Relaxed structures: Fm-3m RbF(100) on I-4 ZnIn2Te4(100)

9 cells of RbF(100) on 2 of ZnIn2Te4(100), with [01-1] along [010]; the film is strained by +4.5% and +3.8% in the plane and −1.4% along its normal. The learned potential PET-MAD placed the film on the substrate, for up to three pairs of terminations. DFT then relaxed up to 6 Å on each side of the interface, with the rest of the substrate held and the rest of the film rigid, and the same atoms of each slab alone.

The interface (63 F, 32 In, 63 Rb, 64 Te and 16 Zn atoms), relaxed in r2SCAN+rVV10:
238
Lattice="12.3058 0 0 0 12.3832 0 0 0 60.48" pbc="T T F"
Te 4.676 10.902 7.896
Te 10.829 10.902 7.896
Te 1.627 7.568 7.962
Te 7.78 7.568 7.962
In 0.036 9.179 9.466
In 6.189 9.179 9.466
Zn 2.68 6.663 10.055
Zn 8.833 6.663 10.055
In 3.502 11.873 10.11
In 9.655 11.873 10.11
Te 1.449 4.566 11.044
Te 7.602 4.566 11.044
Te 4.843 1.67 11.174
Te 10.996 1.67 11.174
Te 4.487 7.923 11.405
Te 10.64 7.923 11.405
Te 1.483 10.669 11.501
Te 7.636 10.669 11.501
Zn 0.001 0.03 12.838
Zn 6.154 0.03 12.838
In 3.058 3.113 12.833
In 9.211 3.113 12.833
In 6.142 6.186 12.837
In 12.295 6.186 12.837
Te 4.524 10.746 14.139
Te 10.677 10.746 14.139
Te 1.766 7.829 14.276
Te 7.919 7.829 14.276
Te 1.31 1.637 14.458
Te 7.463 1.637 14.458
Te 4.705 4.555 14.595
Te 10.859 4.555 14.595
In 3.077 0 15.905
In 9.229 0 15.905
Zn 3.077 6.192 15.905
Zn 9.229 6.192 15.905
In 0 9.287 15.905
In 6.153 9.287 15.905
Te 1.447 4.555 17.215
Te 7.6 4.555 17.215
Te 4.843 1.637 17.352
Te 10.996 1.637 17.352
Te 4.387 7.829 17.534
Te 10.54 7.829 17.534
Te 1.629 10.746 17.671
Te 7.782 10.746 17.671
Zn 0 0 18.982
Zn 6.153 0 18.982
In 3.077 3.096 18.982
In 9.229 3.096 18.982
In 0 6.192 18.982
In 6.153 6.192 18.982
Te 4.524 10.746 20.292
Te 10.677 10.746 20.292
Te 1.766 7.829 20.429
Te 7.919 7.829 20.429
Te 1.31 1.637 20.611
Te 7.463 1.637 20.611
Te 4.705 4.555 20.748
Te 10.859 4.555 20.748
In 3.077 0 22.058
In 9.229 0 22.058
Zn 3.077 6.192 22.058
Zn 9.229 6.192 22.058
In 0 9.287 22.058
In 6.153 9.287 22.058
Te 1.447 4.555 23.368
Te 7.6 4.555 23.368
Te 4.843 1.637 23.505
Te 10.996 1.637 23.505
Te 4.387 7.829 23.687
Te 10.54 7.829 23.687
Te 1.629 10.746 23.824
Te 7.782 10.746 23.824
Zn 0 0 25.135
Zn 6.153 0 25.135
In 3.077 3.096 25.135
In 9.229 3.096 25.135
In 0 6.192 25.135
In 6.153 6.192 25.135
Te 4.524 10.746 26.445
Te 10.677 10.746 26.445
Te 1.766 7.829 26.582
Te 7.919 7.829 26.582
Te 1.31 1.637 26.764
Te 7.463 1.637 26.764
Te 4.705 4.555 26.901
Te 10.859 4.555 26.901
Zn 3.088 6.235 28.207
Zn 9.219 6.225 28.208
In 0.005 9.283 28.202
In 6.167 9.303 28.213
In 3.088 12.375 28.217
In 9.238 12.374 28.21
Te 1.598 4.444 29.47
Te 4.764 1.763 29.602
Te 10.876 1.751 29.637
Te 7.779 4.489 29.607
Te 10.55 7.84 29.885
Te 4.412 7.854 29.873
Te 1.609 10.731 29.983
Te 7.77 10.767 30.013
Zn 0.369 0.466 30.928
In 11.896 5.62 30.894
Zn 6.573 0.532 30.966
In 5.705 5.629 30.971
In 3.035 3.001 31.538
In 9.262 3.04 31.653
Te 1.664 1.149 32.967
Te 7.609 1.412 33.092
Te 4.262 4.918 33.143
Te 10.92 4.68 33.223
F 3.203 4.994 35.987
Rb 1.167 7.115 35.995
Rb 9.314 7.1 36.01
Rb 1.14 11.211 36.036
Rb 5.213 11.197 36.019
Rb 9.354 11.205 35.99
F 3.196 0.889 36.126
F 11.371 0.877 36.131
Rb 1.102 2.949 36.072
Rb 5.296 2.877 36.05
Rb 9.302 2.896 36.122
F 7.319 5.021 36.117
F 11.364 5.022 36.07
Rb 5.287 7.113 36.065
F 3.194 9.122 36.09
F 7.283 9.139 36.072
F 11.418 9.123 36.062
F 7.275 0.817 36.159
F 1.151 7.056 38.748
Rb 3.192 0.879 38.806
Rb 7.289 0.854 38.83
Rb 11.399 0.867 38.812
F 5.247 2.949 38.792
F 9.345 2.943 38.81
F 1.137 2.967 38.798
Rb 3.203 5.001 38.761
Rb 7.294 5.017 38.807
Rb 11.391 5.025 38.797
F 5.238 7.073 38.783
F 9.347 7.082 38.77
Rb 3.188 9.139 38.797
Rb 11.395 9.136 38.777
Rb 7.302 9.151 38.788
F 1.142 11.194 38.78
F 5.236 11.191 38.776
F 9.35 11.192 38.769
F 3.192 0.88 41.551
F 7.293 0.88 41.551
F 11.395 0.88 41.551
Rb 1.141 2.944 41.551
Rb 5.242 2.944 41.551
Rb 9.344 2.944 41.551
F 3.192 5.008 41.551
F 7.293 5.008 41.551
F 11.395 5.008 41.551
Rb 1.141 7.072 41.551
Rb 5.242 7.072 41.551
Rb 9.344 7.072 41.551
F 3.192 9.136 41.551
F 7.293 9.136 41.551
F 11.395 9.136 41.551
Rb 1.141 11.2 41.551
Rb 5.242 11.2 41.551
Rb 9.344 11.2 41.551
Rb 3.192 0.88 44.306
Rb 7.293 0.88 44.306
Rb 11.395 0.88 44.306
F 1.141 2.944 44.306
F 5.242 2.944 44.306
F 9.344 2.944 44.306
Rb 3.192 5.008 44.306
Rb 7.293 5.008 44.306
Rb 11.395 5.008 44.306
F 1.141 7.072 44.306
F 5.242 7.072 44.306
F 9.344 7.072 44.306
Rb 3.192 9.136 44.306
Rb 7.293 9.136 44.306
Rb 11.395 9.136 44.306
F 1.141 11.2 44.306
F 5.242 11.2 44.306
F 9.344 11.2 44.306
F 3.192 0.88 47.061
F 7.293 0.88 47.061
F 11.395 0.88 47.061
Rb 1.141 2.944 47.061
Rb 5.242 2.944 47.061
Rb 9.344 2.944 47.061
F 3.192 5.008 47.061
F 7.293 5.008 47.061
F 11.395 5.008 47.061
Rb 1.141 7.072 47.061
Rb 5.242 7.072 47.061
Rb 9.344 7.072 47.061
F 3.192 9.136 47.061
F 7.293 9.136 47.061
F 11.395 9.136 47.061
Rb 1.141 11.2 47.061
Rb 5.242 11.2 47.061
Rb 9.344 11.2 47.061
Rb 3.202 0.889 49.817
Rb 7.304 0.889 49.817
Rb 11.406 0.889 49.817
F 1.135 2.946 49.847
F 5.237 2.946 49.847
F 9.339 2.946 49.847
Rb 3.202 5.017 49.817
Rb 7.304 5.017 49.817
Rb 11.406 5.017 49.817
F 1.135 7.074 49.847
F 5.237 7.074 49.847
F 9.339 7.074 49.847
Rb 3.202 9.145 49.817
Rb 7.304 9.145 49.817
Rb 11.406 9.145 49.817
F 1.135 11.201 49.847
F 5.237 11.201 49.847
F 9.339 11.201 49.847
F 3.191 0.879 52.531
F 7.293 0.879 52.531
F 11.395 0.879 52.531
F 3.191 5.007 52.531
F 7.293 5.007 52.531
F 11.395 5.007 52.531
F 3.191 9.134 52.531
F 7.293 9.134 52.531
F 11.395 9.134 52.531
Rb 1.14 2.945 52.576
Rb 5.242 2.945 52.576
Rb 9.344 2.945 52.576
Rb 1.14 7.072 52.576
Rb 5.242 7.072 52.576
Rb 9.344 7.072 52.576
Rb 1.14 11.2 52.576
Rb 5.242 11.2 52.576
Rb 9.344 11.2 52.576

The strained slab of Fm-3m RbF(100) alone (63 F and 63 Rb atoms), relaxed in r2SCAN+rVV10:
126
Lattice="12.3058 0 0 0 12.3832 0 0 0 30.24" pbc="T T F"
Rb 1.137 2.945 6.848
Rb 5.239 2.945 6.848
Rb 9.341 2.945 6.848
Rb 1.137 7.073 6.848
Rb 5.239 7.073 6.848
Rb 9.341 7.073 6.848
Rb 1.137 11.2 6.848
Rb 5.239 11.2 6.848
Rb 9.341 11.2 6.848
F 3.188 0.882 6.896
F 7.29 0.882 6.896
F 11.392 0.882 6.896
F 3.188 5.01 6.896
F 7.29 5.01 6.896
F 11.392 5.01 6.896
F 3.188 9.137 6.896
F 7.29 9.137 6.896
F 11.392 9.137 6.896
Rb 3.188 0.881 9.613
Rb 7.29 0.881 9.613
Rb 11.392 0.881 9.613
F 1.136 2.947 9.583
F 5.238 2.947 9.583
F 9.34 2.947 9.583
Rb 3.188 5.009 9.613
Rb 7.29 5.009 9.613
Rb 11.392 5.009 9.613
F 1.136 7.075 9.583
F 5.238 7.075 9.583
F 9.34 7.075 9.583
Rb 3.188 9.136 9.613
Rb 7.29 9.136 9.613
Rb 11.392 9.136 9.613
F 1.136 11.202 9.583
F 5.238 11.202 9.583
F 9.34 11.202 9.583
F 3.189 0.88 12.367
F 7.291 0.88 12.367
F 11.393 0.88 12.367
Rb 1.138 2.944 12.367
Rb 5.24 2.944 12.367
Rb 9.342 2.944 12.367
F 3.189 5.008 12.367
F 7.291 5.008 12.367
F 11.393 5.008 12.367
Rb 1.138 7.072 12.367
Rb 5.24 7.072 12.367
Rb 9.342 7.072 12.367
F 3.189 9.136 12.367
F 7.291 9.136 12.367
F 11.393 9.136 12.367
Rb 1.138 11.199 12.367
Rb 5.24 11.199 12.367
Rb 9.342 11.199 12.367
Rb 3.189 0.88 15.122
Rb 7.291 0.88 15.122
Rb 11.393 0.88 15.122
F 1.138 2.944 15.122
F 5.24 2.944 15.122
F 9.342 2.944 15.122
Rb 3.189 5.008 15.122
Rb 7.291 5.008 15.122
Rb 11.393 5.008 15.122
F 1.138 7.072 15.122
F 5.24 7.072 15.122
F 9.342 7.072 15.122
Rb 3.189 9.136 15.122
Rb 7.291 9.136 15.122
Rb 11.393 9.136 15.122
F 1.138 11.199 15.122
F 5.24 11.199 15.122
F 9.342 11.199 15.122
F 3.189 0.88 17.876
F 7.291 0.88 17.876
F 11.393 0.88 17.876
Rb 1.138 2.944 17.876
Rb 5.24 2.944 17.876
Rb 9.342 2.944 17.876
F 3.189 5.008 17.876
F 7.291 5.008 17.876
F 11.393 5.008 17.876
Rb 1.138 7.072 17.876
Rb 5.24 7.072 17.876
Rb 9.342 7.072 17.876
F 3.189 9.136 17.876
F 7.291 9.136 17.876
F 11.393 9.136 17.876
Rb 1.138 11.199 17.876
Rb 5.24 11.199 17.876
Rb 9.342 11.199 17.876
Rb 3.199 0.889 20.633
Rb 7.301 0.889 20.633
Rb 11.403 0.889 20.633
Rb 3.199 5.017 20.633
Rb 7.301 5.017 20.633
Rb 11.403 5.017 20.633
Rb 3.199 9.144 20.633
Rb 7.301 9.144 20.633
Rb 11.403 9.144 20.633
F 1.132 2.945 20.662
F 5.234 2.945 20.662
F 9.336 2.945 20.662
F 1.132 7.073 20.662
F 5.234 7.073 20.662
F 9.336 7.073 20.662
F 1.132 11.201 20.662
F 5.234 11.201 20.662
F 9.336 11.201 20.662
F 3.188 0.878 23.347
F 7.29 0.878 23.347
F 11.392 0.878 23.347
F 3.188 5.006 23.347
F 7.29 5.006 23.347
F 11.392 5.006 23.347
F 3.188 9.134 23.347
F 7.29 9.134 23.347
F 11.392 9.134 23.347
Rb 1.138 2.944 23.392
Rb 5.24 2.944 23.392
Rb 9.341 2.944 23.392
Rb 1.138 7.072 23.392
Rb 5.24 7.072 23.392
Rb 9.341 7.072 23.392
Rb 1.138 11.2 23.392
Rb 5.24 11.2 23.392
Rb 9.341 11.2 23.392
